Relaxed structures: V3Zr on amorphous ZrO2

The learned potential PET-MAD made the oxide and the electrode by melting and quenching. DFT then relaxed the atoms toward forces of 0.1 eV/Å.

A periodic stack of oxide and electrode (O84V56Zr61), relaxed in r2SCAN:
201
Lattice="10.5 0 0 0 10.5 0 0 0 24.9433" pbc="T T T"
Zr 9.693 0.459 0.18
Zr 2.199 2.908 0.219
Zr 2.05 8.237 0.316
Zr 7.492 3.054 0.494
Zr 9.728 5.846 0.655
O 3.231 4.583 0.757
O 0.429 9.38 0.889
O 3.295 9.676 1.075
O 5.933 9.779 1.117
O 0.958 1.55 1.24
O 0.738 4.22 1.18
O 6.235 7.125 1.298
O 3.666 1.899 1.355
O 0.818 6.891 1.438
O 8.494 9.519 1.385
O 3.389 7.068 1.547
O 5.865 4.385 1.566
O 8.76 1.641 1.745
O 6.213 1.797 1.685
O 8.601 4.445 1.728
O 8.849 6.968 2.2
Zr 4.85 8.323 2.252
Zr 2.171 5.402 2.353
Zr 2.514 0.597 2.476
Zr 7.328 0.218 2.556
Zr 7.125 5.866 2.732
Zr 9.887 8.659 2.689
Zr 10.261 2.991 2.78
Zr 5.273 3.03 3.177
O 1.067 9.832 3.44
O 3.479 4.157 3.487
O 3.624 9.499 3.572
O 1.412 2.042 3.746
O 0.519 4.713 3.656
O 6.249 9.221 3.662
O 3.877 1.479 3.849
O 5.282 6.77 3.811
O 8.922 10.097 3.912
O 6.706 4.228 4.003
O 6.452 1.372 4.216
O 2.506 6.491 4.163
O 9.274 2.289 4.477
O 7.807 6.513 4.552
O 0.175 7.736 4.62
Zr 2.183 8.443 4.691
Zr 4.953 10.498 4.899
Zr 0.172 0.651 4.978
Zr 2.772 2.644 5.323
Zr 4.126 5.497 5.257
O 4.692 3.46 5.508
Zr 0.683 5.853 5.515
Zr 6.496 7.878 5.465
Zr 7.977 1.239 5.795
Zr 7.664 4.825 5.881
O 4.381 8.684 5.941
O 2.227 4.516 6.032
O 1.65 9.691 6.206
O 6.681 10.01 6.177
O 9.669 4.635 6.339
O 1.1 1.852 6.447
O 5.921 6.014 6.44
O 4.08 1.004 6.484
O 7.183 2.935 6.709
O 9.45 10.463 6.661
Zr 10.36 8.472 6.967
Zr 5.111 2.681 7.55
Zr 2.87 7.937 7.629
Zr 2.314 0.535 7.876
Zr 0.543 3.447 7.929
V 2.67 5.157 7.947
V 9.347 5.863 7.917
V 7.186 6.892 7.934
Zr 5.176 9.889 7.922
V 5.007 5.533 8.203
Zr 7.978 9.657 8.23
V 10.042 0.798 8.442
Zr 8.096 2.834 8.746
V 0.715 6.539 8.938
V 3.073 3.201 9.361
V 5.336 7.545 9.473
V 0.534 9.18 9.643
V 8.872 7.643 9.86
V 3.318 9.368 10.1
V 6.919 0.964 10.216
V 4.32 1.065 10.157
Zr 7.012 5.378 10.241
V 9.614 4.822 10.254
V 1.713 1.096 10.385
V 5.501 3.167 10.437
V 1.52 4.632 10.545
V 2.473 7.228 10.461
V 4.056 5.285 10.558
V 10.353 2.773 10.821
V 9.543 0.533 10.905
V 6.135 9.54 10.892
V 7.788 2.897 11.652
V 4.64 7.548 11.796
V 1.247 9.508 11.993
Zr 10.422 6.863 12.071
V 7.22 7.29 12.1
V 8.713 9.081 12.093
Zr 3.251 2.944 12.294
V 3.732 10.444 12.444
V 5.689 1.314 12.608
V 1.21 1.545 12.747
V 2.615 5.783 12.744
V 7.79 0.61 13.032
V 0.662 4.263 12.992
Zr 5.554 4.654 12.951
V 8.476 4.75 12.996
V 2.791 8.165 13.361
V 6.081 8.931 13.538
V 9.46 2.641 13.56
V 10.238 0.238 13.815
V 2.324 0.116 14.424
V 7.064 2.801 14.412
V 4.76 6.931 14.405
V 0.43 8.464 14.377
Zr 8.05 6.615 14.695
V 4.344 2.079 14.811
V 0.501 5.84 14.837
V 8.589 9.292 14.853
V 3.176 5.014 15.066
V 6.343 0.252 15.244
V 4.24 9.496 15.273
Zr 1.469 2.842 15.374
V 8.756 1.301 15.714
V 5.904 4.575 15.741
Zr 8.98 4.066 16.273
Zr 2.588 7.632 16.372
V 10.225 7.357 16.567
Zr 6.115 7.659 16.709
Zr 0.573 10.218 16.671
V 3.702 0.974 16.777
V 6.387 1.972 16.843
V 4.175 3.763 16.999
V 1.364 5.232 17.03
V 5.454 10.108 17.542
Zr 8.193 9.707 17.643
O 2.073 0.696 17.953
O 10.461 6.483 18.275
O 6.901 0.801 18.494
O 8.544 4.224 18.477
O 2.955 7.559 18.494
Zr 6.475 4.749 18.664
O 6.303 6.806 18.714
Zr 1.886 2.543 18.835
O 4.413 4.649 18.769
O 1.753 4.676 18.892
Zr 2.934 9.542 19.015
Zr 8.527 2.116 19.059
O 10.437 2.727 19.314
O 4.967 9.567 19.34
Zr 10.216 4.874 19.561
O 8.383 8.889 19.694
Zr 3.301 6.002 19.821
Zr 10.264 8.026 19.763
O 1.021 9.624 19.844
Zr 5.445 1.202 20.012
O 3.48 2.033 19.972
O 6.699 2.946 20.012
Zr 6.349 8.255 20.19
O 9.233 6.353 20.72
O 1.479 6.737 20.8
O 4.505 7.358 20.957
O 8.982 1.298 21.107
O 6.556 10.278 21.065
O 3.201 9.74 21.212
O 0.348 4.24 21.365
O 3.049 4.672 21.383
O 1.428 1.692 21.452
O 6.563 5.429 21.455
O 5.101 2.068 21.833
O 10.113 8.898 21.782
Zr 8.397 9.984 21.9
Zr 1.278 10.176 21.867
Zr 3.179 2.714 22.024
O 8.456 3.831 22.168
O 7.342 8.041 22.175
Zr 6.403 3.603 22.282
Zr 10.082 2.603 22.407
Zr 1.47 5.572 22.491
Zr 8.231 6.062 22.486
Zr 3.934 8.357 22.665
O 0.019 0.618 23.297
O 1.581 3.552 23.37
O 4.59 4.13 23.359
O 2.166 9.208 23.474
O 10.242 5.718 23.603
O 5.135 9.716 23.603
O 2.7 6.798 23.704
O 3.269 1.601 23.82
O 5.333 7.185 23.852
O 8.087 10.102 23.904
O 6.363 2.056 24.068
O 7.014 4.7 24.139
O 9.212 2.494 24.364
O 8.335 7.04 24.439
Zr 6.882 8.45 24.517
Zr 4.928 0.859 24.813
Zr 4.981 5.394 24.799

A periodic stack of oxide and electrode (O84V56Zr61), relaxed in r2SCAN:
201
Lattice="10.5 0 0 0 10.5 0 0 0 25.4159" pbc="T T T"
Zr 6.577 8.636 -0.002
O 0.021 5.583 0.088
O 10.436 8.707 0.06
Zr 8.178 1.877 0.281
Zr 4.014 0.174 0.452
Zr 3.773 3.574 0.623
O 7.456 10.426 0.745
O 7.352 3.824 0.898
O 1.868 2.951 1.245
O 6.037 6.882 1.236
Zr 9.89 7.084 1.151
O 9.78 2.991 1.311
O 5.035 9.203 1.386
O 2.16 0.097 1.516
O 10.133 0.492 1.728
O 2.629 7.774 1.763
O 4.554 1.747 1.871
O 4.113 5.02 2.008
O 8.843 5.68 2.353
Zr 4.432 7.419 2.428
O 7.656 1.785 2.478
O 8.299 8.24 2.452
Zr 8.387 10.24 2.599
Zr 0.86 2.078 2.766
Zr 8.237 3.754 2.807
Zr 1.782 9.083 3.048
O 0.158 7.698 3.091
Zr 5.591 1.446 3.582
O 6.042 3.479 3.76
O 3.703 8.95 3.838
O 6.61 10.232 3.787
O 9.995 3.204 3.896
O 1.302 0.524 3.994
O 2.436 3.118 3.992
Zr 3.828 4.623 3.955
Zr 8.856 6.904 4.001
O 2.611 6.152 4.157
O 5.244 6.38 4.175
O 9.173 0.034 4.5
O 8.139 4.849 4.716
O 4.184 1.083 5.044
O 7.64 7.841 5.317
O 1.488 8.826 5.272
O 6.879 1.671 5.737
O 10.075 6.409 5.674
Zr 0.283 0.066 5.846
Zr 6.566 3.727 5.789
Zr 9.948 4.084 5.819
Zr 1.676 6.74 5.792
Zr 3.594 9.718 5.78
Zr 7.517 10.158 5.753
O 4.364 3.865 5.879
Zr 5.743 7.227 5.969
Zr 2.598 2.503 6.102
O 1.452 4.578 6.138
O 0.354 2.187 6.235
O 5.627 9.304 6.333
O 3.631 7.582 6.368
O 2.248 0.489 6.644
O 9.297 9.411 6.746
O 8.317 3.5 6.977
O 6.182 5.47 6.963
Zr 9.058 7.506 7.48
V 7.421 1.793 7.796
Zr 4.543 4.373 8.032
V 1.671 4.754 8.081
V 10.492 2.029 8.207
V 8.981 10.478 8.397
Zr 3.223 7.282 8.463
Zr 6.103 9.085 8.539
V 2.03 0.455 8.604
V 6.73 6.331 8.742
V 5.066 1.493 8.787
V 8.387 4.168 8.845
V 2.366 2.742 9.176
V 0.721 6.724 9.466
V 1.022 9.104 9.54
V 0.166 4.076 9.808
V 8.885 8.845 9.947
V 3.767 9.727 9.92
V 8.403 2.29 10.107
V 5.944 3.317 10.077
V 8.981 6.322 10.182
V 6.634 0.44 10.308
V 2.87 4.849 10.324
V 5.122 6.467 10.401
Zr 0.197 0.993 10.97
V 6.893 8 11.113
Zr 3.816 1.648 11.214
V 6.953 5.153 11.25
Zr 2.823 7.391 11.507
V 0.031 8.499 11.726
V 9.134 4.136 11.782
V 0.632 5.788 11.968
V 5.176 9.347 11.964
V 2.375 9.914 12.124
V 1.393 3.54 12.159
V 6.669 2.278 12.301
Zr 8.025 10.232 12.563
Zr 4.546 4.06 12.735
Zr 8.597 6.894 12.933
V 5.644 6.652 13.203
V 1.847 1.503 13.327
V 4.904 0.55 13.616
V 7.293 4.425 13.709
V 1.164 7.86 13.738
V 0.081 10.354 13.938
Zr 9.315 2.292 13.998
V 3.806 8.382 13.953
V 9.939 4.927 14.178
Zr 2.742 5.831 14.298
V 6.495 8.57 14.294
V 1.319 3.606 14.681
V 2.369 10.266 14.922
V 9.753 8.577 14.957
V 6.517 2.517 15.235
Zr 3.696 2.419 15.392
V 5.552 4.944 15.519
V 7.597 6.475 15.476
V 4.678 10.087 15.673
Zr 7.807 0.017 15.818
V 0.107 6.228 15.796
V 4.99 7.228 15.793
V 0.82 1.521 16.066
V 8.14 4.495 16.456
Zr 2.139 8.056 16.707
V 0.278 3.899 16.784
V 8.616 2.389 17.044
V 10.442 10.178 17.078
Zr 3.111 5.074 17.154
V 2.718 0.232 17.451
V 5.323 1.223 17.476
Zr 8.98 7.799 17.498
V 5.346 3.39 17.644
Zr 5.474 8.965 17.86
V 2.988 2.426 18.168
O 1.468 3.879 18.358
O 2.345 6.768 18.448
Zr 6.254 6.093 18.466
O 3.486 9.255 18.834
O 7.341 8.222 18.942
Zr 7.884 0.125 19
Zr 0.36 1.956 19.044
O 8.645 2.034 19.029
O 10.029 10.331 19.128
O 5.776 0.241 19.191
Zr 0.7 5.631 19.24
O 9.954 7.253 19.293
O 5.974 3.953 19.352
Zr 8.051 3.938 19.52
O 2.688 2.429 20.15
Zr 3.425 7.51 20.1
Zr 3.856 0.489 20.166
O 4.926 6.156 20.211
Zr 4.076 4.138 20.413
O 9.935 4.506 20.386
O 7.516 5.716 20.626
Zr 8.432 7.523 20.648
O 2.366 5.472 20.682
Zr 0.554 9.952 20.899
O 1.743 8.321 20.988
O 7.523 0.393 21.328
O 10.475 1.537 21.392
O 4.296 9.169 21.394
O 9.328 9.108 21.538
O 8.112 3.106 21.591
O 6.656 8.028 21.59
O 2.356 0.31 21.754
O 4.979 1.258 21.852
O 5.506 4.252 21.893
Zr 1.772 2.214 22.323
Zr 5.908 6.253 22.278
O 3.277 3.544 22.419
O 9.393 6.693 22.367
O 3.794 6.878 22.433
Zr 6.079 9.867 22.383
Zr 9.14 4.62 22.471
Zr 8.662 1.438 22.598
O 0.707 4.197 22.852
Zr 2.634 8.775 22.916
Zr 2.305 5.531 23.004
O 0.601 9.676 23.141
Zr 5.295 2.737 23.242
O 7.418 5.228 23.4
O 1.439 7.226 23.503
Zr 9.531 8.339 23.56
O 7.72 9.265 23.66
O 6.989 1.784 23.908
O 9.224 3.241 24.069
O 5.846 7.109 24.124
O 1.313 1.861 24.205
O 5.229 9.833 24.249
O 9.424 0.766 24.464
O 2.631 9.83 24.617
O 4.102 1.935 24.718
O 5.196 4.323 24.728
O 2.482 4.607 24.813
Zr 0.748 0.06 25.238
Zr 0.525 3.713 25.156
O 8.308 7.217 25.232
Zr 6.79 5.53 25.32

A periodic stack of oxide and electrode (O84V56Zr61), relaxed in r2SCAN:
201
Lattice="10.5 0 0 0 10.5 0 0 0 25.2396" pbc="T T T"
O 3.97 3.274 0.119
Zr 1.69 5.702 0.148
Zr 8.376 9.446 0.149
Zr 4.019 8.511 0.235
O 4.969 10.267 0.214
O 0.732 0.773 0.425
Zr 7.806 2.948 0.4
Zr 2.04 2.339 0.585
O 8.528 0.865 0.925
O 6.352 4.43 1.025
O 4.915 6.786 0.973
O 6.11 1.868 1.084
O 2.407 7.329 1.358
O 6.755 8.995 1.361
O 1.923 4.212 1.6
O 0.138 6.134 1.603
O 7.926 6.616 1.616
O 3.705 1.497 1.808
Zr 4.876 3.519 1.94
O 9.42 9.096 1.962
Zr 5.678 0.132 2.249
Zr 10.115 0.655 2.224
O 8.699 3.325 2.261
O 3.998 9.22 2.394
Zr 0.684 7.821 2.649
O 1.223 1.963 2.695
Zr 9.092 5.328 2.664
O 1.121 9.837 2.914
Zr 3.939 6.996 2.968
O 3.89 4.939 3.123
Zr 7.659 8.141 3.067
Zr 2.841 0.473 3.388
O 5.94 7.012 3.354
O 6.152 2.837 3.577
Zr 1.827 3.868 3.644
O 7.238 10.119 3.567
O 9.501 7.167 3.792
O 1.956 7.017 3.961
O 4.773 0.459 4.176
O 9.414 1.251 4.211
O 3.184 2.474 4.218
O 10.354 4.175 4.17
O 7.71 5.1 4.248
Zr 8.128 2.986 4.422
O 4.206 7.207 5.115
O 7.286 8.011 5.19
Zr 4.943 2.511 5.257
Zr 6.082 6.205 5.276
O 2.238 10.282 5.253
O 2.165 4.541 5.568
Zr 0.297 0.382 5.654
Zr 7.48 10.18 5.715
O 9.506 9.274 5.821
O 6.954 1.773 5.899
O 5.314 4.402 5.974
Zr 2.51 6.459 6.089
Zr 9.041 7.244 6.127
O 8.704 3.692 6.297
O 0.414 6.413 6.361
Zr 0.267 4.023 6.551
Zr 3.752 9.741 6.612
O 4.037 1.399 6.75
O 5.813 9.915 6.84
O 7.359 6.067 7.063
O 2.333 8.201 7.346
V 8.485 2.154 7.553
V 9.127 9.764 7.881
V 8.395 4.628 8.041
V 0.196 1.334 8.111
Zr 5.835 1.454 8.131
V 2.783 1.545 8.185
Zr 5.539 5.082 8.195
V 1.648 9.658 8.543
Zr 0.377 6.701 8.57
V 8.067 6.977 8.8
Zr 6.331 9.021 8.751
Zr 3.532 7.286 9.105
Zr 2.306 4.235 9.195
V 10.048 3.354 9.443
V 3.721 10.36 9.695
V 8.578 0.94 9.923
V 10.141 9.318 9.882
V 4.152 2.43 10.495
Zr 7.052 3.328 10.508
V 9.221 5.191 10.496
Zr 1.287 1.3 10.642
V 6.254 6.604 10.674
V 4.386 4.791 10.823
V 5.835 0.61 10.851
V 9.191 7.21 11.062
V 1.858 8.809 11.076
V 1.086 5.604 11.342
V 4.697 8.808 11.258
V 7.483 9.17 11.334
V 3.192 6.636 11.807
V 9.558 2.658 11.948
V 9.537 10.238 12.027
V 3.527 0.543 12.286
V 2.325 3.502 12.374
V 7.521 5.394 12.421
V 7.526 1.221 12.552
V 5.493 7.291 12.957
V 5.144 2.146 13.117
V 7.844 7.691 13.284
Zr 0.265 7.841 13.303
V 5.772 9.968 13.346
Zr 4.917 4.724 13.446
Zr 1.211 0.529 13.511
Zr 9.747 5.011 13.686
Zr 3.305 8.496 13.787
V 2.029 5.347 13.962
V 9.29 1.654 14.209
V 7.504 3.264 14.152
V 8.346 9.787 14.367
V 2.993 2.886 14.647
V 6.924 5.686 14.999
V 6.381 0.787 15.166
V 6.141 8.144 15.241
V 3.781 0.672 15.319
V 0.543 3.298 15.424
V 3.942 6.18 15.642
V 8.733 7.233 15.607
Zr 1.663 8.615 15.942
V 0.91 0.848 16.022
V 0.699 6.047 16.009
Zr 5.622 3.473 16.338
V 4.622 9.108 16.531
V 9.678 9.243 16.475
Zr 8.457 1.445 16.877
V 2.215 4.469 16.858
Zr 8.712 4.641 16.925
V 2.821 2.124 17.106
V 5.703 6.385 17.14
V 7.365 9.071 17.265
V 0.378 2.479 17.82
V 10.172 7.171 17.936
V 3.051 10.047 17.888
O 4.404 2.775 18.047
O 7.237 3.002 17.968
Zr 2.807 6.962 18.16
V 0.553 10.469 18.185
O 7.429 0.331 18.372
Zr 5.524 1.027 18.353
O 2.584 4.872 18.962
O 9.094 5.464 19.018
O 4.813 6.498 18.951
O 7.284 8.041 19.015
Zr 4.648 4.416 19.305
O 0.004 3.244 19.547
O 0.996 7.159 19.512
Zr 5.194 8.503 19.601
O 4.076 10.443 19.577
Zr 8.321 3.263 19.718
Zr 8.526 9.807 19.776
O 0.109 10.101 20.028
Zr 0.776 5.169 20.119
O 6.806 4.756 20.285
O 5.584 2.425 20.395
Zr 7.88 6.591 20.393
Zr 1.905 8.971 20.469
O 8.639 1.366 20.641
Zr 0.789 1.607 20.739
O 6.412 9.915 20.705
O 2.652 2.588 20.915
O 3.673 8.112 21.136
Zr 4.166 1.145 21.311
O 4.407 4.839 21.394
O 6.092 7.289 21.361
O 8.468 8.441 21.497
O 2.081 5.647 21.588
O 2.278 0.171 21.66
O 9.443 5.944 21.738
O 0.562 3.598 21.892
O 8.245 3.505 21.99
Zr 6.111 3.827 22.21
O 0.809 8.587 22.2
Zr 4.219 6.619 22.413
O 10.433 0.876 22.548
Zr 2.558 3.938 22.573
Zr 6.489 9.039 22.572
Zr 8.54 1.52 22.732
O 5.084 0.181 22.823
O 4.381 2.755 22.781
Zr 9.784 7.692 22.986
Zr 9.791 4.421 23.356
O 5.946 5.402 23.404
O 7.732 10.359 23.584
Zr 1.306 10.26 23.718
O 6.714 2.42 23.785
O 5.169 7.929 23.795
O 3.138 5.744 23.936
O 0.179 6.167 24.083
O 7.819 7.777 24.113
O 2.741 1.259 24.191
O 9.349 2.599 24.26
O 2.523 8.815 24.288
O 1.314 3.819 24.359
Zr 4.867 1.549 24.505
O 10.157 9.096 24.471
O 8.302 4.839 24.754
Zr 6.649 6.252 25.177

A periodic stack of oxide and electrode (O84V56Zr61), relaxed in r2SCAN:
201
Lattice="10.5 0 0 0 10.5 0 0 0 25.4275" pbc="T T T"
O 4.881 2.415 0.087
Zr 7.378 5.536 0.413
Zr 9.287 8.866 0.365
Zr 3.985 7.269 0.492
O 2.923 0.277 0.642
Zr 10.275 3.861 0.599
O 5.26 8.917 0.606
O 8.872 2.181 0.797
O 1.539 2.58 0.839
O 1.16 5.175 1.042
O 5.542 6.113 1.146
O 2.228 8.025 1.098
Zr 6.821 2.264 1.222
O 7.794 7.552 1.163
O 0.325 10.281 1.162
O 8.898 5.118 1.837
O 10.243 7.714 1.822
O 5.658 0.745 1.862
O 3.67 3.743 1.905
O 8.307 10.022 1.913
O 6.632 4.105 2.151
Zr 6.397 9.378 2.318
Zr 2.196 9.711 2.278
Zr 1.382 6.487 2.472
Zr 9.71 1.023 2.599
O 10.34 3.083 2.713
O 3.612 6.678 2.68
Zr 4.873 5.016 2.817
Zr 2.087 2.874 3.026
Zr 8.669 7.088 3.071
O 1.367 0.817 3.247
O 7.851 2.043 3.183
O 4.05 9.517 3.268
Zr 8.512 3.952 3.565
O 2.024 4.766 3.647
O 6.588 7.838 3.581
O 10.44 6.157 3.917
O 1.723 8.331 3.881
O 3.996 2.367 4.272
O 7.845 5.691 4.305
O 6.55 10.392 4.298
O 9.538 0.788 4.584
Zr 3.68 7.521 4.696
O 8.969 8.338 4.659
Zr 4.532 0.431 4.808
O 4.699 5.371 4.77
O 1.395 2.73 4.947
O 6.835 3.538 5.263
Zr 7.736 1.587 5.484
O 9.421 3.619 5.48
Zr 0.959 4.654 5.511
Zr 0.328 7.821 5.508
Zr 7.08 8.67 5.516
O 2.076 6.526 5.604
O 4.954 8.802 5.715
O 2.768 0.075 5.813
Zr 0.825 0.965 5.776
Zr 4.719 3.541 5.939
O 5.555 1.455 6.287
Zr 8.025 5.102 6.396
O 9.893 6.12 6.36
O 0.065 9.622 6.521
O 2.891 4.271 6.697
O 6.701 6.882 6.703
O 7.585 10.322 6.712
V 9.848 2.917 7.523
Zr 2.759 6.468 7.622
V 5.004 7.906 7.566
V 2.995 9.854 7.589
O 5.575 3.77 7.828
Zr 9.165 0.232 8.075
V 0.956 8.961 8.129
Zr 5.834 0.046 8.206
V 7.599 7.897 8.25
V 1.795 3.725 8.289
V 5.986 5.647 8.31
Zr 10.432 6.109 8.417
V 1.294 1.487 8.711
Zr 7.461 3.102 8.935
V 4.435 3.6 9.441
V 8.123 5.815 9.698
V 3.803 8.863 9.697
V 4.362 6.014 9.84
V 3.728 1.128 9.919
V 10.215 3.688 9.859
V 9.512 8.496 9.937
V 6.253 7.828 9.97
V 1.525 7.822 10.182
V 1.218 10.225 10.351
V 7.703 10.073 10.489
V 9.602 1.347 10.728
V 1.921 2.365 10.809
Zr 1.973 5.232 10.837
V 6.213 5.085 11.199
V 5.459 9.913 11.284
Zr 6.39 1.964 11.429
V 10.052 6.258 11.42
V 8.244 4.203 11.64
V 8.018 7.325 11.87
Zr 4.43 7.213 12.102
V 9.545 9.493 12.204
Zr 4.106 3.524 12.384
Zr 3.265 0.098 12.463
Zr 0.021 3.284 12.691
V 0.512 0.664 12.803
Zr 1.487 7.874 12.888
V 8.403 1.198 13.19
V 7.109 9.504 13.183
V 9.379 5.602 13.752
V 6.772 6.349 13.76
V 1.805 5.279 13.879
V 5.441 1.192 14.07
V 9.39 7.837 14.156
Zr 7.176 3.553 14.387
V 4.322 5.399 14.427
Zr 4.891 8.731 14.417
Zr 2.368 2.392 14.658
Zr 1.416 9.802 15.021
V 9.115 10.043 15.036
V 10.012 1.692 15.249
V 10.488 4.156 15.423
V 6.707 0.548 15.53
V 2.994 7.344 15.532
V 7.388 8.277 15.535
V 0.681 6.814 15.618
V 5.729 6.257 16.087
V 2.66 4.609 16.218
V 3.877 10.478 16.209
Zr 8.556 5.747 16.541
Zr 5.088 2.799 16.926
V 9.797 8.453 17.11
V 0.359 0.318 17.195
V 5.297 8.85 17.244
V 2.498 1.668 17.255
V 0.697 3.22 17.297
V 2.212 8.653 17.413
Zr 8.362 2.527 17.463
V 3.766 6.092 17.616
V 7.997 10 17.556
V 1.242 5.984 17.731
V 7.125 7.62 17.87
O 8.446 4.602 18.32
O 0.53 9.328 18.526
O 3.825 2.313 18.728
O 6.48 2.868 18.709
Zr 6.407 5.032 18.852
O 2.485 7.242 18.92
O 0.653 4.42 18.969
O 4.805 9.004 19.083
Zr 3.839 0.32 19.324
Zr 2.676 3.891 19.332
O 4.328 5.228 19.358
O 8.107 0.23 19.457
O 6.5 7.091 19.63
O 9.108 2.555 19.727
Zr 10.286 0.776 19.805
Zr 9.454 4.846 20.096
Zr 4.352 7.196 20.134
Zr 0.895 7.988 20.11
Zr 6.666 9.315 20.128
O 5.697 0.692 20.386
Zr 7.256 2.058 20.549
O 2.619 9.802 20.599
O 7.34 4.503 20.794
O 1.085 1.961 20.878
O 10.151 6.62 21.13
O 10.376 9.52 21.084
O 2.53 4.377 21.386
O 5.074 8.629 21.514
O 2.539 7.352 21.633
O 5.067 6.008 21.82
O 7.623 8.536 21.809
O 9.888 4.207 22.027
O 8.556 0.864 22.107
Zr 1.177 3.183 22.398
O 6.888 2.642 22.494
Zr 3.197 9.232 22.481
Zr 9.193 9.475 22.713
Zr 6.29 4.572 22.776
Zr 3.328 5.764 22.935
Zr 10.212 6.03 23.179
Zr 6.164 8.216 23.293
O 4.477 4.093 23.417
O 4.835 10.053 23.506
O 1.391 5.124 23.551
O 1.776 10.069 23.56
O 2.41 2.279 23.82
O 4.027 7.64 23.827
Zr 8.296 1.904 23.919
O 6.772 6.285 23.922
O 10.093 7.945 23.93
O 10.364 2.617 24.153
O 7.693 8.979 24.301
O 9.642 0.128 24.404
O 7.191 3.725 24.827
O 9.281 5.273 24.755
Zr 1.11 0.891 24.89
O 6.896 0.975 24.961
O 3.38 5.552 25.065
Zr 4.831 0.391 25.304
Zr 3.292 3.521 25.258
